Relaxed structures from a DFT study of Ir(CH2CHCH2)3 adsorbed on Ir(111) precovered with 3.7 CH3C per nm²

They can include metastable forms and reference structures, such as a clean host or a free molecule. Learned potentials proposed many of the starting structures, and made any amorphous part.

A slab (C21H33Ir151), relaxed in rev-vdW-DF2 with the first 100 atoms held:
205
Lattice="13.643 0 0 -6.8215 11.8152 0 0 0 32.5" pbc="T T F"
Ir 1.364 0.788 6
Ir 4.093 0.788 6
Ir 6.821 0.788 6
Ir 9.55 0.788 6
Ir 12.279 0.788 6
Ir 0 3.151 6
Ir 2.729 3.151 6
Ir 5.457 3.151 6
Ir 8.186 3.151 6
Ir 10.914 3.151 6
Ir -1.364 5.514 6
Ir 1.364 5.514 6
Ir 4.093 5.514 6
Ir 6.822 5.514 6
Ir 9.55 5.514 6
Ir -2.729 7.877 6
Ir 0 7.877 6
Ir 2.729 7.877 6
Ir 5.457 7.877 6
Ir 8.186 7.877 6
Ir -4.093 10.24 6
Ir -1.364 10.24 6
Ir 1.364 10.24 6
Ir 4.093 10.24 6
Ir 6.822 10.24 6
Ir 0 0 8.228
Ir 2.729 0 8.228
Ir 5.457 0 8.228
Ir 8.186 0 8.228
Ir 10.914 0 8.228
Ir -1.364 2.363 8.228
Ir 1.364 2.363 8.228
Ir 4.093 2.363 8.228
Ir 6.822 2.363 8.228
Ir 9.55 2.363 8.228
Ir -2.729 4.726 8.228
Ir 0 4.726 8.228
Ir 2.729 4.726 8.228
Ir 5.457 4.726 8.228
Ir 8.186 4.726 8.228
Ir -4.093 7.089 8.228
Ir -1.364 7.089 8.228
Ir 1.364 7.089 8.228
Ir 4.093 7.089 8.228
Ir 6.821 7.089 8.228
Ir -5.457 9.452 8.228
Ir -2.729 9.452 8.228
Ir 0 9.452 8.228
Ir 2.729 9.452 8.228
Ir 5.457 9.452 8.228
Ir 0 1.575 10.456
Ir 2.729 1.575 10.456
Ir 5.457 1.575 10.456
Ir 8.186 1.575 10.456
Ir 10.914 1.575 10.456
Ir -1.364 3.938 10.456
Ir 1.364 3.938 10.456
Ir 4.093 3.938 10.456
Ir 6.822 3.938 10.456
Ir 9.55 3.938 10.456
Ir -2.729 6.301 10.456
Ir 0 6.301 10.456
Ir 2.729 6.301 10.456
Ir 5.457 6.301 10.456
Ir 8.186 6.301 10.456
Ir -4.093 8.665 10.456
Ir -1.364 8.665 10.456
Ir 1.364 8.665 10.456
Ir 4.093 8.665 10.456
Ir 6.821 8.665 10.456
Ir -5.457 11.027 10.456
Ir -2.729 11.027 10.456
Ir 0 11.027 10.456
Ir 2.729 11.027 10.456
Ir 5.457 11.027 10.456
Ir 1.364 0.788 12.684
Ir 4.093 0.788 12.684
Ir 6.821 0.788 12.684
Ir 9.55 0.788 12.684
Ir 12.279 0.788 12.684
Ir 0 3.151 12.684
Ir 2.729 3.151 12.684
Ir 5.457 3.151 12.684
Ir 8.186 3.151 12.684
Ir 10.914 3.151 12.684
Ir -1.364 5.514 12.684
Ir 1.364 5.514 12.684
Ir 4.093 5.514 12.684
Ir 6.822 5.514 12.684
Ir 9.55 5.514 12.684
Ir -2.729 7.877 12.684
Ir 0 7.877 12.684
Ir 2.729 7.877 12.684
Ir 5.457 7.877 12.684
Ir 8.186 7.877 12.684
Ir -4.093 10.24 12.684
Ir -1.364 10.24 12.684
Ir 1.364 10.24 12.684
Ir 4.093 10.24 12.684
Ir 6.822 10.24 12.684
Ir 8.185 0.006 14.879
Ir 10.916 0.001 14.905
Ir 1.365 2.378 14.906
Ir 4.098 2.359 14.879
Ir 6.822 2.364 14.908
Ir 9.55 2.362 14.907
Ir 12.276 2.36 14.875
Ir -0.001 4.714 14.9
Ir 2.731 4.715 14.898
Ir 5.47 4.718 14.901
Ir 8.186 4.722 14.883
Ir 10.904 4.722 14.9
Ir -4.081 7.082 14.902
Ir -1.373 7.095 14.894
Ir 1.366 7.089 14.893
Ir 4.105 7.095 14.894
Ir 6.812 7.083 14.905
Ir -5.457 9.465 14.906
Ir -2.726 9.454 14.881
Ir 0.004 9.463 14.908
Ir 2.726 9.46 14.905
Ir 5.456 9.454 14.879
Ir -4.083 11.81 14.896
Ir -1.364 11.813 14.909
Ir 6.816 11.809 14.898
Ir 8.186 1.587 17.147
Ir 10.92 1.579 17.144
Ir 1.368 3.975 17.069
Ir -2.689 6.28 17.072
Ir -0.01 6.302 17.082
Ir 2.74 6.297 17.084
Ir 5.423 6.284 17.075
Ir 1.367 8.623 17.081
Ir 5.45 11.025 17.147
Ir -5.455 11.068 17.075
Ir 0.048 1.548 17.173
Ir 2.69 1.552 17.163
Ir 5.459 1.575 17.158
Ir 6.821 3.938 17.155
Ir 9.56 3.936 17.162
Ir -1.366 3.986 17.171
Ir 4.09 3.991 17.171
Ir 8.185 6.354 17.168
Ir -4.127 8.639 17.172
Ir -1.311 8.638 17.175
Ir 4.049 8.642 17.167
Ir 6.869 8.635 17.167
Ir -2.721 11.019 17.152
Ir -0.01 11.029 17.162
Ir 2.747 11.02 17.161
C 8.198 0.004 18.414
C -1.339 2.368 18.401
C 4.073 2.376 18.4
C 8.191 4.751 18.412
C -2.72 9.423 18.407
C 5.467 9.43 18.396
H 1.566 7.784 19.823
C 8.216 0.045 19.903
C 12.271 2.324 19.891
C 4.077 2.365 19.892
C 8.19 4.741 19.904
H -0.462 6.391 19.886
C -2.706 9.435 19.9
C 5.469 9.457 19.888
H 1.63 5.03 19.977
H 12.205 1.278 20.236
H 7.302 0.531 20.285
H 9.092 0.617 20.256
H 4.122 1.327 20.265
H -0.463 2.779 20.314
H 3.159 2.834 20.281
H 4.949 2.919 20.278
H 11.395 2.879 20.27
H 8.189 3.704 20.279
H 7.296 5.258 20.292
H 9.086 5.255 20.291
H -2.655 8.407 20.295
H 5.517 8.432 20.291
H -3.618 9.917 20.288
H 4.548 9.932 20.265
H -1.828 9.994 20.267
H 6.341 10.023 20.256
H 1.452 10.841 20.319
H 3.548 6.518 20.595
C 0.918 4.99 20.811
C -0.268 5.785 20.78
C 1.934 7.939 20.847
H -1.168 5.438 21.296
C 3.052 7.183 21.309
H 0.214 9.121 21.42
C 1.147 8.682 21.783
C 1.25 4.333 22.037
H 2.21 3.817 22.115
H 3.698 7.583 22.094
Ir 1.165 6.529 22.254
H 0.446 3.895 22.637
H 1.638 9.247 22.581
H -1.202 5.818 23.777
C -0.401 6.559 23.827
H -0.734 7.595 23.914
C 1.957 7.048 24.272
C 0.85 6.163 24.374
H 1.809 8.12 24.421
H 2.944 6.675 24.552
H 1.012 5.125 24.669
